Relaxed crystal structures

YNiRh2Si2 (Imma), relaxed in r2SCAN+rVV10:
{"group": "Imma", "cell": {"a": 7.118, "b": 9.037, "c": 5.546}, "sites": [["Y", "4e", 0, 0.25, 0.7146], ["Ni", "4c", 0.25, 0.25, 0.25], ["Rh", "8f", 0.2829, 0, 0], ["Si", "8h", 0, 0.0882, 0.1976]]}

YNiSi3 (Cmmm), relaxed in r2SCAN+rVV10:
{"group": "Cmmm", "cell": {"a": 3.92, "b": 20.895, "c": 3.942}, "sites": [["Y", "4j", 0, 0.3311, 0.5], ["Ni", "4i", 0, 0.1099, 0], ["Si", "4i", 0, 0.2177, 0], ["Si", "4j", 0, 0.0562, 0.5], ["Si", "4i", 0, 0.4438, 0]]}

YNiSb2 (P4/nmm), relaxed in r2SCAN+rVV10:
{"group": "P4/nmm", "origin": 2, "cell": {"a": 4.321, "c": 9.403}, "sites": [["Y", "2c", 0.25, 0.25, 0.2608], ["Ni", "2b", 0.75, 0.25, 0.5], ["Sb", "2a", 0.75, 0.25, 0], ["Sb", "2c", 0.25, 0.25, 0.6383]]}

YNiTe4 (P4/nmm), relaxed in r2SCAN+rVV10:
{"group": "P4/nmm", "origin": 2, "cell": {"a": 4.283, "c": 18.54}, "sites": [["Y", "2c", 0.25, 0.25, 0.1114], ["Ni", "2b", 0.75, 0.25, 0.5], ["Te", "2c", 0.25, 0.25, 0.9384], ["Te", "4f", 0.75, 0.25, 0.2472], ["Te", "2c", 0.25, 0.25, 0.4307]]}

Y2NiTe6 (Amm2), relaxed in r2SCAN+rVV10:
{"group": "Amm2", "cell": {"a": 4.372, "b": 4.369, "c": 25.73}, "sites": [["Ni", "2a", 0, 0, 0], ["Y", "2a", 0, 0, 0.5844], ["Y", "2b", 0.5, 0, 0.9155], ["Te", "2b", 0.5, 0, 0.0479], ["Te", "2a", 0, 0, 0.4521], ["Te", "2a", 0, 0, 0.1779], ["Te", "2a", 0, 0, 0.8219], ["Te", "2b", 0.5, 0, 0.6783], ["Te", "2b", 0.5, 0, 0.3217]]}

YNiGa4Ge2 (R-3m), relaxed in r2SCAN+rVV10:
{"group": "R-3m", "cell": {"a": 4.056, "c": 30.797}, "sites": [["Y", "3b", 0, 0, 0.5], ["Ni", "3a", 0, 0, 0], ["Ga", "6c", 0, 0, 0.3121], ["Ga", "6c", 0, 0, 0.078], ["Ge", "6c", 0, 0, 0.2232]]}

YNi2Ge2 (I4/mmm), relaxed in r2SCAN+rVV10:
{"group": "I4/mmm", "cell": {"a": 4.031, "c": 9.686}, "sites": [["Y", "2a", 0, 0, 0], ["Ni", "4d", 0, 0.5, 0.25], ["Ge", "4e", 0, 0, 0.3705]]}

YNi4B (P6/mmm), relaxed in r2SCAN+rVV10:
{"group": "P6/mmm", "cell": {"a": 4.928, "c": 6.866}, "sites": [["Y", "1a", 0, 0, 0], ["Y", "1b", 0, 0, 0.5], ["Ni", "2c", "1/3", "2/3", 0], ["Ni", "6i", 0.5, 0, 0.291], ["B", "2d", "1/3", "2/3", 0.5]]}

KYNi2Te4 (P4mm), relaxed in r2SCAN+rVV10:
{"group": "P4mm", "cell": {"a": 4.439, "c": 10.178}, "sites": [["K", "1a", 0, 0, 0.717], ["Y", "1b", 0.5, 0.5, 0.2059], ["Ni", "2c", 0.5, 0, -0.0034], ["Te", "1a", 0, 0, 0.1161], ["Te", "1b", 0.5, 0.5, 0.8704], ["Te", "2c", 0.5, 0, 0.4391]]}

Y2NiTe6 (Amm2), relaxed in PBEsol:
{"group": "Amm2", "cell": {"a": 4.359, "b": 4.318, "c": 25.363}, "sites": [["Ni", "2a", 0, 0, 0], ["Y", "2a", 0, 0, 0.5843], ["Y", "2b", 0.5, 0, 0.9155], ["Te", "2b", 0.5, 0, 0.0483], ["Te", "2a", 0, 0, 0.451], ["Te", "2a", 0, 0, 0.1781], ["Te", "2a", 0, 0, 0.8218], ["Te", "2b", 0.5, 0, 0.6782], ["Te", "2b", 0.5, 0, 0.3212]]}
